Relaxed structures: Cmc21 BaZnF4(010) on P63/mmc WSe2(0001)

3 cells of BaZnF4(010) on 8 of WSe2(0001), with [001] along [1-100]; the film is strained by +4.4% and −0.9% in the plane and −1.6% along its normal. The learned potential PET-MAD placed the film on the substrate, for up to three pairs of terminations. DFT then relaxed up to 6 Å on each side of the interface, with the rest of the substrate held and the rest of the film rigid, and the same atoms of each slab alone.

The interface (18 Ba, 72 F, 64 Se, 32 W and 18 Zn atoms), relaxed in r2SCAN+rVV10:
204
Lattice="0 5.7146 0 -13.1973 0 0 0 0 60.48" pbc="T T F"
Se -11.541 0.946 7.47
Se -8.242 0.946 7.47
Se -4.942 0.946 7.47
Se -1.643 0.946 7.47
Se -13.191 3.803 7.47
Se -9.892 3.803 7.47
Se -6.592 3.803 7.47
Se -3.293 3.803 7.47
W -13.194 1.898 9.134
W -9.894 1.898 9.134
W -6.595 1.898 9.134
W -3.296 1.898 9.134
W -11.544 4.755 9.134
W -8.245 4.755 9.134
W -4.945 4.755 9.134
W -1.646 4.755 9.134
Se -11.544 0.945 10.794
Se -8.245 0.945 10.794
Se -4.945 0.945 10.794
Se -1.646 0.945 10.794
Se -13.193 3.803 10.794
Se -9.894 3.803 10.794
Se -6.595 3.803 10.794
Se -3.296 3.803 10.794
Se -9.898 1.905 14.11
Se -6.599 1.905 14.11
Se -3.299 1.905 14.11
Se 0 1.905 14.11
Se -11.548 4.762 14.11
Se -8.248 4.762 14.11
Se -4.949 4.762 14.11
Se -1.65 4.762 14.11
W -11.548 0.952 15.776
W -8.248 0.952 15.776
W -4.949 0.952 15.776
W -1.65 0.952 15.776
W -9.898 3.81 15.776
W -6.599 3.81 15.776
W -3.299 3.81 15.776
W 0 3.81 15.776
Se -9.898 1.905 17.443
Se -6.599 1.905 17.443
Se -3.299 1.905 17.443
Se 0 1.905 17.443
Se -11.548 4.762 17.443
Se -8.248 4.762 17.443
Se -4.949 4.762 17.443
Se -1.65 4.762 17.443
Se -11.548 0.952 20.652
Se -8.248 0.952 20.652
Se -4.949 0.952 20.652
Se -1.65 0.952 20.652
Se -9.898 3.81 20.652
Se -6.599 3.81 20.652
Se -3.299 3.81 20.652
Se 0 3.81 20.652
W -9.898 1.905 22.318
W -6.599 1.905 22.318
W -3.299 1.905 22.318
W 0 1.905 22.318
W -11.548 4.762 22.318
W -8.248 4.762 22.318
W -4.949 4.762 22.318
W -1.65 4.762 22.318
Se -11.548 0.952 23.984
Se -8.248 0.952 23.984
Se -4.949 0.952 23.984
Se -1.65 0.952 23.984
Se -9.898 3.81 23.984
Se -6.599 3.81 23.984
Se -3.299 3.81 23.984
Se 0 3.81 23.984
Se -13.192 1.515 27.312
Se -9.894 1.526 27.312
Se -6.597 1.526 27.312
Se -3.299 1.514 27.312
Se -11.542 4.382 27.305
Se -8.246 4.383 27.311
Se -4.949 4.382 27.304
Se -1.647 4.379 27.297
W -11.539 0.563 28.978
W -8.246 0.57 28.976
W -4.952 0.562 28.978
W -1.646 0.556 28.977
W -13.195 3.427 28.966
W -9.896 3.433 28.978
W -6.595 3.432 28.977
W -3.296 3.427 28.965
Se -13.194 1.519 30.634
Se -9.892 1.528 30.637
Se -6.599 1.528 30.637
Se -3.297 1.519 30.634
Se -11.553 4.371 30.645
Se -4.937 4.37 30.643
Se -1.648 4.363 30.632
Se -8.245 4.378 30.653
F -10.379 5.611 33.279
F -6.008 5.616 33.282
F -1.592 5.659 33.309
F -10.397 2.656 33.722
F -5.987 2.658 33.719
F -1.594 2.672 33.705
Ba -8.192 1.285 34.204
Ba -12.594 1.302 34.251
Ba -3.79 1.304 34.255
Zn -10.389 4.317 34.696
Zn -5.996 4.317 34.695
Zn -1.593 4.324 34.693
F -12.593 4.346 34.939
F -8.192 4.34 34.943
F -3.792 4.346 34.938
F -10.387 0.391 35.769
F -5.997 0.39 35.771
F -1.593 0.382 35.787
F -10.397 3.317 36.415
F -5.987 3.316 36.414
F -1.595 3.307 36.406
F -12.589 1.534 37.129
F -8.192 1.537 37.123
F -3.795 1.534 37.13
Zn -10.386 1.52 37.358
Zn -5.999 1.52 37.358
Zn -1.593 1.52 37.364
Ba -12.59 4.199 38.062
Ba -8.192 4.2 38.06
Ba -3.794 4.199 38.062
F -10.392 5.665 38.504
F -5.993 5.665 38.504
F -1.594 5.665 38.504
F -10.392 2.728 38.897
F -5.993 2.728 38.897
F -1.594 2.728 38.897
F -12.591 5.585 40.283
F -8.192 5.585 40.283
F -3.793 5.585 40.283
F -12.591 2.808 40.677
F -8.192 2.808 40.677
F -3.793 2.808 40.677
Ba -10.391 1.328 41.095
Ba -5.992 1.328 41.095
Ba -1.593 1.328 41.095
Zn -12.59 4.377 41.837
Zn -8.191 4.377 41.837
Zn -3.792 4.377 41.837
F -10.392 4.405 42.026
F -5.993 4.405 42.026
F -1.593 4.405 42.026
F -12.591 0.506 42.728
F -8.192 0.506 42.728
F -3.793 0.506 42.728
F -12.591 3.363 43.504
F -8.192 3.363 43.504
F -3.793 3.363 43.504
F -10.392 1.549 44.204
F -5.993 1.549 44.204
F -1.593 1.549 44.204
Zn -12.59 1.52 44.395
Zn -8.191 1.52 44.395
Zn -3.792 1.52 44.395
Ba -10.391 4.185 45.138
Ba -5.992 4.185 45.138
Ba -1.593 4.185 45.138
F -12.591 5.665 45.555
F -8.192 5.665 45.555
F -3.793 5.665 45.555
F -12.591 2.728 45.949
F -8.192 2.728 45.949
F -3.793 2.728 45.949
F -10.392 5.585 47.334
F -5.992 5.585 47.334
F -1.593 5.585 47.334
F -10.392 2.808 47.728
F -5.992 2.808 47.728
F -1.593 2.808 47.728
Ba -12.59 1.328 48.146
Ba -8.191 1.328 48.146
Ba -3.792 1.328 48.146
Zn -10.389 4.372 48.879
Zn -5.99 4.372 48.879
Zn -1.591 4.372 48.879
F -12.589 4.388 49.09
F -8.19 4.388 49.09
F -3.791 4.388 49.09
F -10.391 0.461 49.813
F -5.992 0.461 49.813
F -1.593 0.461 49.813
F -10.391 3.236 50.466
F -5.992 3.236 50.466
F -1.592 3.236 50.466
F -12.593 1.471 51.288
F -8.194 1.471 51.288
F -3.795 1.471 51.288
Zn -10.393 1.428 51.553
Zn -5.994 1.428 51.553
Zn -1.595 1.428 51.553
Ba -12.593 4.106 52.013
Ba -8.194 4.106 52.013
Ba -3.795 4.106 52.013
F -10.391 5.467 52.505
F -5.992 5.467 52.505
F -1.593 5.467 52.505
F -10.395 2.724 52.968
F -5.995 2.724 52.968
F -1.597 2.724 52.968

The strained slab of Cmc21 BaZnF4(010) alone (18 Ba, 72 F and 18 Zn atoms), relaxed in r2SCAN+rVV10:
108
Lattice="0 5.7146 0 -13.1973 0 0 0 0 33.6" pbc="T T F"
F -10.387 5.525 6.947
F -5.987 5.526 6.945
F -1.587 5.524 6.947
F -10.392 2.553 7.41
F -5.993 2.554 7.409
F -1.594 2.554 7.41
Ba -12.595 1.193 7.907
Ba -8.195 1.194 7.906
Ba -3.797 1.196 7.907
Zn -10.399 4.23 8.359
Zn -5.999 4.23 8.358
Zn -1.601 4.23 8.358
F -12.584 4.258 8.631
F -8.184 4.261 8.631
F -3.787 4.259 8.628
F -10.384 0.32 9.454
F -5.984 0.318 9.454
F -1.588 0.317 9.453
F -10.383 3.251 10.096
F -5.984 3.252 10.095
F -1.587 3.252 10.095
F -12.583 1.47 10.811
F -8.185 1.469 10.81
F -3.786 1.469 10.811
Zn -10.39 1.456 11.043
Zn -5.991 1.456 11.042
Zn -1.592 1.455 11.042
Ba -12.589 4.135 11.743
Ba -8.19 4.135 11.743
Ba -3.791 4.136 11.743
F -10.387 5.602 12.191
F -5.988 5.602 12.191
F -1.589 5.602 12.191
F -10.387 2.665 12.584
F -5.988 2.665 12.584
F -1.589 2.665 12.584
F -12.586 5.522 13.97
F -8.187 5.522 13.97
F -3.788 5.522 13.97
F -12.586 2.745 14.364
F -8.187 2.745 14.364
F -3.788 2.745 14.364
Ba -10.386 1.265 14.782
Ba -5.987 1.265 14.782
Ba -1.588 1.265 14.782
Zn -12.585 4.314 15.524
Zn -8.186 4.314 15.524
Zn -3.787 4.314 15.524
F -10.387 4.342 15.712
F -5.988 4.342 15.712
F -1.589 4.342 15.712
F -12.586 0.443 16.415
F -8.187 0.443 16.415
F -3.788 0.443 16.415
F -12.586 3.3 17.19
F -8.187 3.3 17.19
F -3.788 3.3 17.19
F -10.387 1.486 17.891
F -5.988 1.486 17.891
F -1.589 1.486 17.891
Zn -12.585 1.457 18.081
Zn -8.186 1.457 18.081
Zn -3.787 1.457 18.081
Ba -10.386 4.122 18.824
Ba -5.987 4.122 18.824
Ba -1.588 4.122 18.824
F -12.586 5.602 19.242
F -8.187 5.602 19.242
F -3.788 5.602 19.242
F -12.586 2.665 19.636
F -8.187 2.665 19.636
F -3.788 2.665 19.636
F -10.386 5.522 21.021
F -5.987 5.522 21.021
F -1.588 5.522 21.021
F -10.387 2.745 21.415
F -5.987 2.745 21.415
F -1.588 2.745 21.415
Ba -12.585 1.265 21.833
Ba -8.186 1.265 21.833
Ba -3.787 1.265 21.833
Zn -10.384 4.309 22.566
Zn -5.985 4.309 22.566
Zn -1.586 4.309 22.566
F -12.584 4.325 22.777
F -8.185 4.325 22.777
F -3.786 4.325 22.777
F -10.386 0.398 23.5
F -5.987 0.398 23.5
F -1.588 0.398 23.5
F -10.386 3.173 24.152
F -5.987 3.173 24.152
F -1.587 3.173 24.152
F -12.588 1.408 24.974
F -8.189 1.408 24.974
F -3.79 1.408 24.974
Zn -10.388 1.365 25.24
Zn -5.989 1.365 25.24
Zn -1.59 1.365 25.24
Ba -12.588 4.043 25.7
Ba -8.189 4.043 25.7
Ba -3.79 4.043 25.7
F -10.386 5.404 26.191
F -5.987 5.404 26.191
F -1.588 5.404 26.191
F -10.39 2.662 26.655
F -5.99 2.662 26.655
F -1.591 2.662 26.655
